Relaxed structures from a DFT study of the reaction SiH3CH3(g) → SiH2CH3* + H* (dissociative adsorption) at the two atoms of one dimer (bare Si and bare Si) on clean Si(001)-2×1, with one C atom in the nearest like top site that isn't bonded to the site

They can include metastable forms and reference structures, such as a clean host or a free molecule. Learned potentials proposed many of the starting structures, and made any amorphous part.

A slab (C2H38Si112), relaxed in r2SCAN+rVV10 with the first 64 atoms held:
152
Lattice="15.3748 0 0 0 15.3748 0 0 0 25" pbc="T T F"
H 1.922 0.789 6
H 5.766 0.789 6
H 9.609 0.789 6
H 13.453 0.789 6
H 1.922 3.055 6
H 5.766 3.055 6
H 9.609 3.055 6
H 13.453 3.055 6
H 1.922 4.633 6
H 5.766 4.633 6
H 9.609 4.633 6
H 13.453 4.633 6
H 1.922 6.899 6
H 5.766 6.899 6
H 9.609 6.899 6
H 13.453 6.899 6
H 1.922 8.476 6
H 5.766 8.476 6
H 9.609 8.476 6
H 13.453 8.476 6
H 1.922 10.742 6
H 5.766 10.742 6
H 9.609 10.742 6
H 13.453 10.742 6
H 1.922 12.32 6
H 5.766 12.32 6
H 9.609 12.32 6
H 13.453 12.32 6
H 1.922 14.586 6
H 5.766 14.586 6
H 9.609 14.586 6
H 13.453 14.586 6
Si 1.922 1.922 6.968
Si 5.766 1.922 6.968
Si 9.609 1.922 6.968
Si 13.453 1.922 6.968
Si 1.922 5.766 6.968
Si 5.766 5.766 6.968
Si 9.609 5.766 6.968
Si 13.453 5.766 6.968
Si 1.922 9.609 6.968
Si 5.766 9.609 6.968
Si 9.609 9.609 6.968
Si 13.453 9.609 6.968
Si 1.922 13.453 6.968
Si 5.766 13.453 6.968
Si 9.609 13.453 6.968
Si 13.453 13.453 6.968
Si 0 1.922 8.327
Si 3.844 1.922 8.327
Si 7.687 1.922 8.327
Si 11.531 1.922 8.327
Si 0 5.766 8.327
Si 3.844 5.766 8.327
Si 7.687 5.766 8.327
Si 11.531 5.766 8.327
Si 0 9.609 8.327
Si 3.844 9.609 8.327
Si 7.687 9.609 8.327
Si 11.531 9.609 8.327
Si 0 13.453 8.327
Si 3.844 13.453 8.327
Si 7.687 13.453 8.327
Si 11.531 13.453 8.327
Si 3.918 0.007 9.692
Si 15.355 0.003 9.693
Si 3.849 3.844 9.679
Si 7.627 3.844 9.675
Si 11.55 3.842 9.676
Si 15.302 3.844 9.686
Si 3.917 7.682 9.69
Si 7.662 7.692 9.674
Si 11.605 7.69 9.674
Si 15.353 7.684 9.691
Si 3.866 11.531 9.69
Si 7.633 11.53 9.689
Si 11.544 11.531 9.692
Si 15.309 11.531 9.686
Si 7.66 15.371 9.675
Si 11.603 15.372 9.676
Si 1.956 0.003 10.942
Si 1.883 3.844 10.942
Si 9.586 3.84 10.923
Si 1.955 7.687 10.938
Si 9.638 7.734 10.896
Si 1.892 11.53 10.941
Si 9.635 15.323 10.901
Si 9.581 11.527 10.965
Si 5.729 3.846 11.119
Si 5.748 11.533 11.149
Si 5.811 0.02 11.165
Si 13.474 0.008 11.159
Si 13.414 3.846 11.151
Si 5.809 7.671 11.16
Si 13.474 7.68 11.158
Si 13.421 11.529 11.15
Si 9.625 1.866 12.188
Si 9.628 5.812 12.178
Si 1.923 1.924 12.273
Si 1.917 5.767 12.268
Si 1.923 9.607 12.268
Si 9.613 9.605 12.277
Si 1.924 13.453 12.267
Si 9.608 13.45 12.278
Si 13.424 1.935 12.578
Si 5.798 1.969 12.57
Si 5.798 5.726 12.565
Si 13.417 5.755 12.579
Si 5.777 9.601 12.553
Si 13.437 9.604 12.562
Si 5.777 13.463 12.557
Si 13.445 13.455 12.561
Si 7.891 5.511 13.736
Si 3.751 1.828 13.804
Si 11.356 1.806 13.801
Si 0.099 2.03 13.81
Si 7.874 2.208 13.771
Si 0.095 5.659 13.808
Si 3.746 5.867 13.793
Si 11.349 5.9 13.802
Si 3.745 9.502 13.798
Si 11.41 9.472 13.825
Si 7.814 9.649 13.789
Si 0.104 9.713 13.803
Si 0.108 13.348 13.803
Si 7.803 13.414 13.814
Si 3.744 13.565 13.8
Si 11.413 13.561 13.814
C 8.557 3.858 14.333
Si 10.361 3.855 14.402
Si 0.996 0.003 14.537
Si 2.849 3.847 14.538
Si 0.988 7.684 14.542
Si 2.863 11.534 14.533
Si 10.538 11.516 14.523
Si 8.676 0.117 14.585
Si 8.611 7.588 14.715
Si 8.319 11.521 15.22
Si 3.223 0.007 15.256
Si 10.897 0.004 15.277
Si 0.629 3.846 15.263
Si 3.223 7.685 15.255
Si 10.919 7.675 15.339
Si 0.64 11.53 15.255
H 5.612 5.664 16.322
H 7.787 7.774 16.273
H 7.11 4.827 16.787
C 6.356 5.546 17.113
Si 7.117 7.176 17.541
H 6.146 8.233 17.898
H 5.846 5.142 17.992
H 8.234 7.094 18.506

A slab (C2H38Si112), relaxed in r2SCAN+rVV10 with the first 64 atoms held:
152
Lattice="15.3748 0 0 0 15.3748 0 0 0 25" pbc="T T F"
H 1.922 0.789 6
H 5.766 0.789 6
H 9.609 0.789 6
H 13.453 0.789 6
H 1.922 3.055 6
H 5.766 3.055 6
H 9.609 3.055 6
H 13.453 3.055 6
H 1.922 4.633 6
H 5.766 4.633 6
H 9.609 4.633 6
H 13.453 4.633 6
H 1.922 6.899 6
H 5.766 6.899 6
H 9.609 6.899 6
H 13.453 6.899 6
H 1.922 8.476 6
H 5.766 8.476 6
H 9.609 8.476 6
H 13.453 8.476 6
H 1.922 10.742 6
H 5.766 10.742 6
H 9.609 10.742 6
H 13.453 10.742 6
H 1.922 12.32 6
H 5.766 12.32 6
H 9.609 12.32 6
H 13.453 12.32 6
H 1.922 14.586 6
H 5.766 14.586 6
H 9.609 14.586 6
H 13.453 14.586 6
Si 1.922 1.922 6.968
Si 5.766 1.922 6.968
Si 9.609 1.922 6.968
Si 13.453 1.922 6.968
Si 1.922 5.766 6.968
Si 5.766 5.766 6.968
Si 9.609 5.766 6.968
Si 13.453 5.766 6.968
Si 1.922 9.609 6.968
Si 5.766 9.609 6.968
Si 9.609 9.609 6.968
Si 13.453 9.609 6.968
Si 1.922 13.453 6.968
Si 5.766 13.453 6.968
Si 9.609 13.453 6.968
Si 13.453 13.453 6.968
Si 0 1.922 8.327
Si 3.844 1.922 8.327
Si 7.687 1.922 8.327
Si 11.531 1.922 8.327
Si 0 5.766 8.327
Si 3.844 5.766 8.327
Si 7.687 5.766 8.327
Si 11.531 5.766 8.327
Si 0 9.609 8.327
Si 3.844 9.609 8.327
Si 7.687 9.609 8.327
Si 11.531 9.609 8.327
Si 0 13.453 8.327
Si 3.844 13.453 8.327
Si 7.687 13.453 8.327
Si 11.531 13.453 8.327
Si 3.917 0.006 9.692
Si 15.355 0.003 9.692
Si 3.849 3.844 9.679
Si 7.626 3.845 9.675
Si 11.551 3.841 9.676
Si 15.304 3.844 9.687
Si 3.916 7.682 9.69
Si 7.662 7.691 9.674
Si 11.606 7.69 9.674
Si 15.355 7.684 9.692
Si 3.866 11.531 9.689
Si 7.632 11.53 9.689
Si 11.544 11.532 9.692
Si 15.308 11.531 9.685
Si 7.659 15.371 9.674
Si 11.603 15.372 9.676
Si 1.956 0.003 10.942
Si 1.884 3.846 10.945
Si 9.586 3.84 10.923
Si 1.956 7.686 10.941
Si 9.638 7.732 10.896
Si 1.892 11.531 10.939
Si 9.634 15.32 10.898
Si 9.581 11.527 10.965
Si 5.729 3.848 11.12
Si 5.747 11.533 11.149
Si 5.81 0.02 11.164
Si 13.475 0.008 11.159
Si 13.415 3.845 11.151
Si 5.808 7.671 11.161
Si 13.475 7.68 11.158
Si 13.421 11.53 11.15
Si 9.623 1.864 12.185
Si 9.628 5.81 12.179
Si 1.922 1.924 12.273
Si 1.923 5.768 12.275
Si 1.92 9.609 12.267
Si 9.611 9.604 12.276
Si 9.608 13.45 12.279
Si 1.923 13.453 12.266
Si 13.426 1.934 12.577
Si 5.796 1.97 12.568
Si 5.796 5.728 12.569
Si 13.42 5.754 12.579
Si 5.773 9.602 12.553
Si 13.437 9.605 12.561
Si 5.775 13.463 12.556
Si 13.445 13.456 12.562
Si 7.892 5.51 13.735
Si 3.749 1.829 13.802
Si 11.355 1.801 13.796
Si 0.1 2.031 13.812
Si 7.871 2.207 13.768
Si 0.097 5.659 13.81
Si 3.751 5.87 13.807
Si 11.352 5.897 13.801
Si 3.74 9.503 13.798
Si 11.409 9.475 13.822
Si 0.103 9.717 13.803
Si 7.812 9.652 13.788
Si 0.109 13.348 13.804
Si 7.801 13.413 13.813
Si 3.743 13.566 13.799
Si 11.412 13.563 13.816
C 8.557 3.856 14.33
Si 10.363 3.851 14.389
Si 0.999 0.004 14.535
Si 2.852 3.85 14.541
Si 0.987 7.687 14.54
Si 2.857 11.535 14.531
Si 10.535 11.518 14.522
Si 8.672 0.116 14.583
Si 8.609 7.592 14.721
Si 8.317 11.523 15.221
Si 3.225 0.008 15.257
Si 10.893 0.005 15.28
Si 0.632 3.847 15.267
Si 3.218 7.69 15.26
Si 10.921 7.677 15.334
Si 0.635 11.532 15.264
H 7.813 7.821 16.272
H 6.042 6.23 16.618
H 8.693 4.87 16.992
Si 7.219 6.807 17.302
C 8.521 5.592 17.792
H 9.461 6.101 18.017
H 6.817 7.745 18.376
H 8.199 5.05 18.684

A slab (C2H38Si112), relaxed in r2SCAN+rVV10 with the first 64 atoms held:
152
Lattice="15.3748 0 0 0 15.3748 0 0 0 25" pbc="T T F"
H 1.922 0.789 6
H 5.766 0.789 6
H 9.609 0.789 6
H 13.453 0.789 6
H 1.922 3.055 6
H 5.766 3.055 6
H 9.609 3.055 6
H 13.453 3.055 6
H 1.922 4.633 6
H 5.766 4.633 6
H 9.609 4.633 6
H 13.453 4.633 6
H 1.922 6.899 6
H 5.766 6.899 6
H 9.609 6.899 6
H 13.453 6.899 6
H 1.922 8.476 6
H 5.766 8.476 6
H 9.609 8.476 6
H 13.453 8.476 6
H 1.922 10.742 6
H 5.766 10.742 6
H 9.609 10.742 6
H 13.453 10.742 6
H 1.922 12.32 6
H 5.766 12.32 6
H 9.609 12.32 6
H 13.453 12.32 6
H 1.922 14.586 6
H 5.766 14.586 6
H 9.609 14.586 6
H 13.453 14.586 6
Si 1.922 1.922 6.968
Si 5.766 1.922 6.968
Si 9.609 1.922 6.968
Si 13.453 1.922 6.968
Si 1.922 5.766 6.968
Si 5.766 5.766 6.968
Si 9.609 5.766 6.968
Si 13.453 5.766 6.968
Si 1.922 9.609 6.968
Si 5.766 9.609 6.968
Si 9.609 9.609 6.968
Si 13.453 9.609 6.968
Si 1.922 13.453 6.968
Si 5.766 13.453 6.968
Si 9.609 13.453 6.968
Si 13.453 13.453 6.968
Si 0 1.922 8.327
Si 3.844 1.922 8.327
Si 7.687 1.922 8.327
Si 11.531 1.922 8.327
Si 0 5.766 8.327
Si 3.844 5.766 8.327
Si 7.687 5.766 8.327
Si 11.531 5.766 8.327
Si 0 9.609 8.327
Si 3.844 9.609 8.327
Si 7.687 9.609 8.327
Si 11.531 9.609 8.327
Si 0 13.453 8.327
Si 3.844 13.453 8.327
Si 7.687 13.453 8.327
Si 11.531 13.453 8.327
Si 3.917 0.007 9.692
Si 15.354 0.003 9.692
Si 3.849 3.844 9.679
Si 7.627 3.844 9.676
Si 11.55 3.841 9.677
Si 15.303 3.844 9.686
Si 3.916 7.682 9.691
Si 7.661 7.692 9.674
Si 11.605 7.69 9.674
Si 15.355 7.684 9.692
Si 3.866 11.531 9.689
Si 7.632 11.531 9.688
Si 11.545 11.532 9.692
Si 15.309 11.531 9.685
Si 7.66 15.371 9.675
Si 11.603 15.372 9.676
Si 1.956 0.003 10.941
Si 1.883 3.845 10.944
Si 9.586 3.839 10.924
Si 1.956 7.686 10.941
Si 9.637 7.731 10.896
Si 1.892 11.531 10.939
Si 9.635 15.322 10.9
Si 9.581 11.527 10.962
Si 5.729 3.847 11.12
Si 5.747 11.532 11.149
Si 13.422 11.53 11.149
Si 5.81 0.021 11.164
Si 13.475 0.009 11.159
Si 13.414 3.845 11.151
Si 5.809 7.671 11.161
Si 13.475 7.679 11.157
Si 9.625 1.865 12.189
Si 9.624 5.809 12.18
Si 1.922 1.923 12.273
Si 1.922 5.766 12.273
Si 1.921 9.609 12.267
Si 9.609 9.605 12.273
Si 9.609 13.449 12.276
Si 1.923 13.454 12.266
Si 13.425 1.935 12.578
Si 5.796 1.969 12.57
Si 5.797 5.727 12.569
Si 13.42 5.755 12.578
Si 5.775 9.602 12.554
Si 13.44 9.606 12.56
Si 5.774 13.464 12.555
Si 13.446 13.455 12.56
Si 7.89 5.509 13.74
Si 3.749 1.829 13.804
Si 11.356 1.804 13.801
Si 0.099 2.03 13.81
Si 7.871 2.208 13.772
Si 0.097 5.66 13.81
Si 3.75 5.867 13.803
Si 11.35 5.892 13.796
Si 3.742 9.503 13.798
Si 11.41 9.479 13.815
Si 0.105 9.715 13.804
Si 7.815 9.654 13.789
Si 0.108 13.348 13.803
Si 7.802 13.418 13.81
Si 3.742 13.566 13.8
Si 11.415 13.563 13.813
C 8.558 3.856 14.328
Si 10.36 3.851 14.407
Si 0.995 0.004 14.536
Si 2.85 3.848 14.542
Si 0.99 7.685 14.541
Si 2.86 11.534 14.531
Si 10.538 11.52 14.52
Si 8.678 0.119 14.583
Si 8.604 7.59 14.72
Si 8.319 11.529 15.216
Si 3.222 0.007 15.257
Si 10.9 0.003 15.279
Si 0.629 3.846 15.265
Si 3.222 7.687 15.257
Si 10.921 7.676 15.317
Si 0.637 11.532 15.259
H 7.697 7.727 16.208
H 8.832 6.153 17.666
Si 8.044 7.401 17.699
H 9.853 9.031 18.017
H 6.674 7.152 18.208
H 8.268 9.769 18.309
C 8.868 8.871 18.456
H 8.988 8.704 19.529
